Relaxed surfaces of SiCuNaAs3Cs3 (P-6)

Miller indices refer to the conventional cell with roughly a = 7.6 Å, c = 5.6 Å. A slab's termination, or an adsorbate's site, needn't be the most stable one. Unless it was free, the lattice is the bulk crystal's, which may come from another functional.

A (10-10) slab (6 As, 6 Cs, 2 Cu, 2 Na and 2 Si atoms), relaxed in r2SCAN+rVV10 with the first 6 atoms held:
18
Lattice="5.6924 0 0 0 7.5077 0 0 0 27.4638" pbc="T T F"
As 0 5.101 12.355
Cu 0 0 12.646
Cs 2.846 2.435 12.772
Cs 2.846 6.181 14.692
Na 0 3.754 14.813
As 0 0.951 14.876
Cs 2.846 2.525 8.063
As 0 4.528 8.321
Na 0 7.277 8.492
Si 0 3.789 10.461
Cs 2.846 6.366 10.489
As 0 1.472 10.696
Si 0 0.048 17.002
Cs 2.846 2.559 16.986
As 0 5.272 17.132
Cu 0 3.435 18.48
As 0 1.189 18.983
Cs 2.846 6.288 19.544

A (0001) slab (18 As, 18 Cs, 6 Cu, 6 Na and 6 Si atoms), relaxed in r2SCAN+rVV10:
54
Lattice="7.5077 0 0 0 13.0037 0 0 0 33.4571" pbc="T T F"
Cs 1.522 2.283 8.405
Cs 5.216 4.625 8.391
Cs 4.696 12.13 8.409
Na 0.026 8.673 10.432
As 6.556 2.093 10.712
Cu 0.02 4.396 10.936
As 2.431 4.678 10.856
Si 3.77 6.587 11.043
As 2.299 12.781 10.96
Si 7.499 12.964 10.95
Na 3.803 2.181 11.085
As 2.801 8.65 11.115
As 6.071 6.321 11.217
Cu 3.766 10.82 11.179
As 6.194 11.105 11.297
Cs 1.2 2.322 13.796
Cs 1.118 6.575 13.797
Cs 1.317 10.687 13.846
Cs 4.816 0.047 13.943
Cs 5.016 4.23 13.911
Cs 5.142 8.786 13.901
Si 7.477 0.023 16.721
As 6.53 2.13 16.699
Na 3.717 2.192 16.746
Cu 7.478 4.359 16.707
As 2.371 4.653 16.678
Si 3.724 6.525 16.736
Na 7.471 8.694 16.711
As 2.267 12.794 16.701
As 6.02 6.292 16.756
As 2.777 8.632 16.758
Cu 3.724 10.861 16.75
As 6.124 11.155 16.779
Cs 1.062 6.548 19.514
Cs 1.262 10.732 19.546
Cs 1.388 2.284 19.556
Cs 5.071 4.185 19.611
Cs 4.871 0.073 19.66
Cs 4.954 8.824 19.661
As 2.44 4.603 22.16
As 2.317 12.823 22.24
As 6.555 2.149 22.343
Cu 0.012 4.318 22.278
Si 0.016 0.086 22.414
Na 0.049 8.683 22.372
As 6.053 6.279 22.497
Si 3.745 6.462 22.507
Cu 3.774 10.898 22.521
As 6.185 11.18 22.601
As 2.802 8.594 22.745
Na 3.78 2.171 23.025
Cs 0.942 5.628 25.048
Cs 5.276 8.785 25.053
Cs 1.462 11.127 25.066

A (10-11) slab (9 As, 9 Cs, 3 Cu, 3 Na and 3 Si atoms), relaxed in r2SCAN+rVV10 with the first 9 atoms held:
27
Lattice="7.5077 0 0 3.7538 8.6416 0 0 0 28.512" pbc="T T F"
As 2.803 0.441 12.514
Na 7.508 0.488 12.473
Cs 8.827 3.899 13.27
Si 7.508 7.499 13.901
As 9.806 7.327 14.051
Cs 5.08 2.455 14.534
As 6.161 6.088 15.136
Cu 3.754 5.869 15.328
Cs 1.108 0.736 16.039
Na 4.649 3.612 8.435
As 6.66 5.562 8.534
Cs 1.528 0.356 8.775
Si 7.512 3.84 9.687
As 2.302 3.689 9.939
Cs 9.078 7.335 10.187
As 6.171 2.252 10.761
Cu 3.771 2.12 11.052
Cs 4.861 5.633 11.719
Na 7.547 4.26 16.735
As 2.815 4.261 16.983
Cs 8.873 7.732 17.526
Si 3.749 2.59 18.272
As 6.038 2.656 18.506
Cs 5.15 6.231 18.757
Cu 7.845 1.414 19.14
As 2.589 0.977 19.451
Cs 8.832 4.114 20.64

A (20-21) slab (12 As, 12 Cs, 4 Cu, 4 Na and 4 Si atoms), relaxed in r2SCAN+rVV10 with the first 13 atoms held:
36
Lattice="7.5077 0 0 3.7538 13.1105 0 0 0 28.613" pbc="T T F"
Cs 5.08 5.325 12.319
Si 3.754 1.719 12.895
As 6.052 1.605 13.093
Cs 8.827 11.22 13.475
Na 7.508 7.736 13.836
As 2.803 7.705 13.891
Cs 8.616 4.192 14.303
As 2.407 0.788 14.524
Cu 7.508 0.644 14.777
Cs 5.08 10.268 15.142
Si 3.754 6.662 15.718
As 6.052 6.548 15.916
Cs 5.073 3.053 16.298
As 6.707 10.776 8.119
Na 3.842 11.001 8.131
Cs 4.892 7.661 8.422
Cs 4.829 0.391 9.387
Si 7.54 9.755 9.948
As 9.866 9.788 10.225
Cs 9.037 6.342 10.688
As 2.994 2.869 11.035
Na 7.815 2.387 11.168
As 6.237 8.643 11.527
Cs 4.98 12.121 11.56
Cu 3.809 8.727 11.896
As 10.254 12.674 16.588
Na 7.518 12.812 16.822
Cu 7.882 5.868 17.076
Cs 8.683 9.167 17.302
As 2.622 5.61 17.431
As 5.89 11.25 18.394
Cs 1.251 1.898 18.488
Si 3.649 11.712 18.499
Cs 4.726 8.103 19.654
Cu 7.761 11.376 19.686
As 9.947 11.056 20.269
